Relaxed structures: P-62m TaN(11-20) on P63/mmc Ti3Al(10-10)

2 cells of TaN(11-20) on 2 of Ti3Al(10-10), with [0001] along [1-210]; the film is strained by +2.8% and −1.2% in the plane and −0.9% along its normal. The learned potential PET-MAD placed the film on the substrate, for up to three pairs of terminations. DFT then relaxed up to 6 Å on each side of the interface, with the rest of the substrate held and the rest of the film rigid, and the same atoms of each slab alone.

The interface (12 Al, 30 N, 30 Ta and 36 Ti atoms), relaxed in r2SCAN+rVV10:
108
Lattice="0 5.7405 0 -9.2475 0 0 0 0 40.32" pbc="T T F"
Ti -5.784 1.369 7.338
Ti -1.16 1.369 7.338
Ti -5.783 4.375 7.335
Ti -1.16 4.375 7.335
Al -8.095 2.872 7.995
Al -3.471 2.872 7.995
Ti -8.093 0.001 8.12
Ti -3.469 0.001 8.12
Ti -5.781 2.871 9.636
Ti -1.157 2.871 9.636
Al -5.783 0.002 9.729
Al -1.159 0.002 9.729
Ti -8.093 1.414 10.493
Ti -3.469 1.414 10.493
Ti -8.094 4.33 10.494
Ti -3.47 4.33 10.494
Ti -5.78 1.405 12.191
Ti -1.156 1.405 12.191
Ti -5.78 4.335 12.191
Ti -1.156 4.335 12.191
Al -8.092 0 13.003
Al -3.468 0 13.003
Ti -8.092 2.87 13.037
Ti -3.468 2.87 13.037
Ti -5.78 0 14.625
Ti -1.156 0 14.625
Al -5.78 2.87 14.66
Al -1.156 2.87 14.66
Ti -8.092 1.465 15.471
Ti -3.468 1.465 15.471
Ti -8.092 4.276 15.471
Ti -3.468 4.276 15.471
Ti -5.777 1.471 17.186
Ti -1.165 1.47 17.199
Ti -5.777 4.269 17.186
Ti -1.165 4.27 17.2
Ti -8.106 0 17.902
Ti -3.476 0 17.931
Al -8.075 2.87 17.915
Al -3.477 2.87 17.946
Al -5.755 0 19.524
Al -1.098 -0.001 19.679
Ti -1.088 2.87 19.682
Ti -5.776 2.87 19.801
Ti -7.968 1.422 20.231
Ti -7.968 4.318 20.231
Ti -3.477 1.397 20.275
Ti -3.477 4.343 20.275
N -2.032 2.868 21.468
N -2.058 5.739 21.472
N -7.348 2.87 21.567
N -7.455 0 21.673
N -4.575 2.87 21.774
N -4.539 5.74 21.915
Ta -6.127 1.429 22.535
Ta -0.058 2.869 22.486
Ta -6.127 4.314 22.535
Ta -0.119 5.74 22.491
Ta -3.051 1.436 22.747
Ta -3.051 4.3 22.747
N -6.37 0.002 24.149
N -6.367 2.873 24.131
N -2.752 2.867 24.265
N -2.739 5.737 24.267
N -9.193 -0.001 24.566
N -9.189 2.87 24.574
Ta -7.653 1.441 25.135
Ta -7.653 4.309 25.135
Ta -1.45 1.431 25.198
Ta -4.589 2.87 25.178
Ta -1.45 4.298 25.198
Ta -4.585 5.74 25.178
N -7.384 0.014 26.756
N -7.384 2.884 26.756
N -1.737 2.857 26.757
N -1.737 5.727 26.757
N -4.56 2.869 27.203
N -4.56 5.739 27.203
Ta -9.185 0.001 27.742
Ta -3.021 1.436 27.749
Ta -9.185 2.871 27.742
Ta -3.021 4.307 27.749
Ta -6.101 1.436 27.75
Ta -6.101 4.306 27.75
N -6.338 2.869 29.352
N -2.775 2.869 29.361
N -6.338 5.739 29.352
N -2.775 5.74 29.361
N -9.174 0 29.742
N -9.174 2.87 29.742
Ta -7.656 1.437 30.32
Ta -1.451 1.435 30.282
Ta -7.656 4.307 30.32
Ta -1.451 4.306 30.282
Ta -4.574 2.866 30.416
Ta -4.574 5.736 30.416
N -1.577 2.87 31.882
N -1.577 5.74 31.882
N -7.501 0.002 31.963
N -7.501 2.872 31.963
Ta -5.956 1.44 32.557
Ta -5.956 4.31 32.557
N -4.431 0.005 32.834
Ta -2.946 1.436 32.754
N -4.431 2.875 32.834
Ta -2.946 4.307 32.754
Ta -9.203 2.869 33.026
Ta -9.203 5.739 33.026

The strained slab of P-62m TaN(11-20) alone (30 N and 30 Ta atoms), relaxed in r2SCAN+rVV10:
60
Lattice="0 5.7405 0 -9.2475 0 0 0 0 25.6" pbc="T T F"
N -7.355 0.003 7.144
N -7.355 2.873 7.144
N -1.696 2.869 7.141
N -1.696 5.739 7.141
N -4.524 0.001 7.529
N -4.524 2.871 7.529
Ta -9.15 0.001 7.969
Ta -6.101 1.438 7.958
Ta -2.947 1.433 7.959
Ta -9.15 2.871 7.969
Ta -6.101 4.308 7.958
Ta -2.947 4.303 7.959
N -6.332 0.005 9.615
N -6.332 2.875 9.615
N -2.717 2.867 9.615
N -2.717 5.737 9.615
N -9.148 0.001 10.029
N -9.148 2.871 10.029
Ta -4.525 0 10.565
Ta -7.612 1.442 10.59
Ta -1.437 1.43 10.589
Ta -4.525 2.87 10.565
Ta -7.612 4.312 10.59
Ta -1.437 4.3 10.589
N -7.346 0.015 12.175
N -7.346 2.885 12.175
N -1.7 2.857 12.175
N -1.7 5.728 12.175
N -4.522 -0.001 12.621
N -4.522 2.87 12.621
Ta -9.147 0.001 13.16
Ta -6.064 1.436 13.169
Ta -2.984 1.437 13.168
Ta -9.147 2.872 13.16
Ta -6.064 4.306 13.169
Ta -2.984 4.307 13.168
N -2.737 0 14.779
N -6.301 2.869 14.77
N -2.737 2.87 14.779
N -6.301 5.74 14.77
N -9.137 0 15.16
N -9.137 2.87 15.16
Ta -7.619 1.437 15.739
Ta -1.414 1.436 15.701
Ta -7.619 4.307 15.739
Ta -1.414 4.306 15.701
Ta -4.537 2.866 15.834
Ta -4.537 5.736 15.834
N -1.54 0 17.301
N -1.54 2.87 17.301
N -7.464 0.002 17.381
N -7.464 2.872 17.381
Ta -5.919 1.44 17.975
Ta -5.919 4.31 17.975
Ta -2.908 1.437 18.172
Ta -2.908 4.307 18.172
N -4.394 0.006 18.252
N -4.394 2.876 18.252
Ta -9.166 2.869 18.444
Ta -9.166 5.739 18.444

The interface (12 Al, 30 N, 30 Ta and 36 Ti atoms), relaxed in r2SCAN+rVV10:
108
Lattice="0 5.7405 0 -9.2475 0 0 0 0 40.32" pbc="T T F"
Ti -5.781 0.005 7.332
Ti -1.157 0.005 7.332
Al -5.782 2.874 7.37
Al -1.158 2.874 7.37
Ti -8.093 1.465 8.185
Ti -3.47 1.465 8.185
Ti -8.086 4.28 8.185
Ti -3.463 4.28 8.185
Ti -5.782 1.438 9.821
Ti -1.159 1.438 9.821
Ti -5.779 4.302 9.822
Ti -1.155 4.302 9.822
Ti -8.091 0.003 10.679
Ti -3.468 0.003 10.679
Al -8.096 2.872 10.654
Al -3.472 2.872 10.654
Al -5.78 0 12.299
Al -1.156 0 12.299
Ti -5.78 2.87 12.264
Ti -1.156 2.87 12.264
Ti -8.092 1.405 13.11
Ti -3.468 1.405 13.11
Ti -8.092 4.335 13.11
Ti -3.468 4.335 13.11
Ti -5.78 1.405 14.802
Ti -1.156 1.405 14.802
Ti -5.78 4.335 14.802
Ti -1.156 4.335 14.802
Al -8.092 0 15.613
Al -3.468 0 15.613
Ti -8.092 2.87 15.648
Ti -3.468 2.87 15.648
Ti -1.149 0.068 17.306
Al -5.768 2.805 17.256
Al -1.166 2.919 17.326
Ti -5.766 5.668 17.26
Ti -3.478 1.37 18.029
Ti -8.092 1.631 18.034
Ti -3.467 4.161 17.992
Ti -8.101 4.364 17.979
Ti -5.754 0.816 19.873
Ti -5.783 3.723 19.851
Ti -8.183 0.384 20.143
Ti -1.158 1.994 20.051
Ti -1.151 4.9 20.082
Al -8.201 3.277 20.266
Ti -3.682 5.229 20.3
Al -3.663 2.307 20.442
N -0.642 3.506 21.54
N -0.628 0.638 21.564
N -4.366 3.66 21.604
N -4.37 0.767 21.678
N -7.113 0.709 21.906
N -7.125 3.557 21.875
Ta -2.445 0.73 22.582
Ta -8.697 2.088 22.642
Ta -5.629 2.167 22.611
Ta -2.457 3.579 22.572
Ta -8.697 4.978 22.649
Ta -5.6 5.038 22.604
N -8.954 0.677 24.214
N -5.345 0.714 24.2
N -8.951 3.549 24.208
N -5.342 3.587 24.194
N -2.52 0.703 24.633
N -2.519 3.573 24.627
Ta -7.142 0.698 25.184
Ta -4.055 2.137 25.181
Ta -0.989 2.134 25.196
Ta -7.143 3.568 25.183
Ta -4.057 5.006 25.179
Ta -0.995 5.003 25.196
N -4.321 0.686 26.772
N -0.72 0.713 26.771
N -4.321 3.556 26.772
N -0.72 3.583 26.771
N -7.144 0.698 27.218
N -7.144 3.568 27.218
Ta -2.521 0.7 27.757
Ta -8.685 2.135 27.766
Ta -5.605 2.135 27.764
Ta -2.521 3.57 27.757
Ta -8.685 5.005 27.766
Ta -5.605 5.006 27.764
N -8.922 0.698 29.367
N -5.359 0.698 29.376
N -8.922 3.568 29.367
N -5.359 3.568 29.376
N -2.511 0.699 29.757
N -2.511 3.569 29.757
Ta -4.035 2.134 30.297
Ta -0.993 2.136 30.335
Ta -4.035 5.005 30.297
Ta -0.993 5.006 30.335
Ta -7.158 0.695 30.431
Ta -7.158 3.565 30.431
N -4.161 0.699 31.897
N -4.161 3.569 31.897
N -0.838 0.701 31.978
N -0.838 3.571 31.978
Ta -8.54 2.139 32.572
Ta -8.54 5.009 32.572
N -7.015 0.704 32.849
Ta -5.53 2.136 32.769
N -7.015 3.574 32.849
Ta -5.53 5.006 32.769
Ta -2.54 0.698 33.041
Ta -2.54 3.568 33.041
